Relaxed crystal structures

AgNb2Se4 (R-3m), relaxed in r2SCAN+rVV10:
{"group": "R-3m", "cell": {"a": 3.514, "c": 41.023}, "sites": [["Ag", "3a", 0, 0, 0], ["Nb", "6c", 0, 0, 0.0892], ["Se", "6c", 0, 0, 0.2847], ["Se", "6c", 0, 0, 0.2048]]}

AgRh2O4 (R-3m), relaxed in r2SCAN+rVV10:
{"group": "R-3m", "cell": {"a": 3.057, "c": 30.952}, "sites": [["Ag", "3a", 0, 0, 0], ["Rh", "6c", 0, 0, 0.4343], ["O", "6c", 0, 0, 0.0674], ["O", "6c", 0, 0, 0.2031]]}

W3N4 (R-3m), relaxed in r2SCAN+rVV10:
{"group": "R-3m", "cell": {"a": 2.867, "c": 31.831}, "sites": [["W", "3a", 0, 0, 0], ["W", "6c", 0, 0, 0.0912], ["N", "6c", 0, 0, 0.2878], ["N", "6c", 0, 0, 0.2069]]}

MgW2N4 (R-3m), relaxed in r2SCAN+rVV10:
{"group": "R-3m", "cell": {"a": 2.922, "c": 29.789}, "sites": [["Mg", "3a", 0, 0, 0], ["W", "6c", 0, 0, 0.0931], ["N", "6c", 0, 0, 0.2864], ["N", "6c", 0, 0, 0.2045]]}

BeW2N4 (R-3m), relaxed in r2SCAN+rVV10:
{"group": "R-3m", "cell": {"a": 2.871, "c": 28.447}, "sites": [["Be", "3a", 0, 0, 0], ["W", "6c", 0, 0, 0.0885], ["N", "6c", 0, 0, 0.2936], ["N", "6c", 0, 0, 0.2063]]}

Ag3F4 (R-3m), relaxed in r2SCAN+rVV10:
{"group": "R-3m", "cell": {"a": 3.768, "c": 23.074}, "sites": [["Ag", "3a", 0, 0, 0], ["Ag", "6c", 0, 0, 0.234], ["F", "6c", 0, 0, 0.1244], ["F", "6c", 0, 0, 0.3774]]}

Ag3Cl4 (R-3m), relaxed in r2SCAN+rVV10:
{"group": "R-3m", "cell": {"a": 3.954, "c": 34.016}, "sites": [["Ag", "3a", 0, 0, 0], ["Ag", "6c", 0, 0, 0.2393], ["Cl", "6c", 0, 0, 0.1261], ["Cl", "6c", 0, 0, 0.3761]]}

LiNb2S4 (R-3m), relaxed in optB86b-vdW:
{"group": "R-3m", "cell": {"a": 3.346, "c": 37.527}, "sites": [["Li", "3a", 0, 0, 0], ["Nb", "6c", 0, 0, 0.0861], ["S", "6c", 0, 0, 0.2897], ["S", "6c", 0, 0, 0.2063]]}

Ag3Br4 (R-3m), relaxed in r2SCAN+rVV10:
{"group": "R-3m", "cell": {"a": 4.036, "c": 37.254}, "sites": [["Ag", "3a", 0, 0, 0], ["Ag", "6c", 0, 0, 0.2414], ["Br", "6c", 0, 0, 0.1274], ["Br", "6c", 0, 0, 0.3764]]}

AgPt2O4 (R-3m), relaxed in r2SCAN+rVV10:
{"group": "R-3m", "cell": {"a": 3.104, "c": 33.04}, "sites": [["Ag", "3a", 0, 0, 0], ["Pt", "6c", 0, 0, 0.4383], ["O", "6c", 0, 0, 0.0755], ["O", "6c", 0, 0, 0.1996]]}

Nb2PdS4 (R-3m), relaxed in r2SCAN+rVV10:
{"group": "R-3m", "cell": {"a": 3.381, "c": 37.261}, "sites": [["Pd", "3a", 0, 0, 0], ["Nb", "6c", 0, 0, 0.0847], ["S", "6c", 0, 0, 0.2894], ["S", "6c", 0, 0, 0.2073]]}

LiNb2S4 (Pnnm), relaxed in r2SCAN+rVV10:
{"group": "Pnnm", "cell": {"a": 5.796, "b": 12.777, "c": 3.359}, "sites": [["Li", "2a", 0, 0, 0], ["Nb", "4g", 0.0021, 0.2512, 0], ["S", "4g", 0.3312, 0.6284, 0], ["S", "4g", 0.3319, 0.8715, 0]]}

LiNb2S4 (C2/m), relaxed in r2SCAN+rVV10:
{"group": "I2/m", "cell": {"a": 6.011, "b": 3.384, "c": 12.361, "beta": 92.19}, "sites": [["Li", "2a", 0, 0, 0], ["Nb", "4i", 0.9596, 0, 0.2541], ["S", "4i", 0.3409, 0, 0.3603], ["S", "4i", 0.346, 0, 0.8846]]}
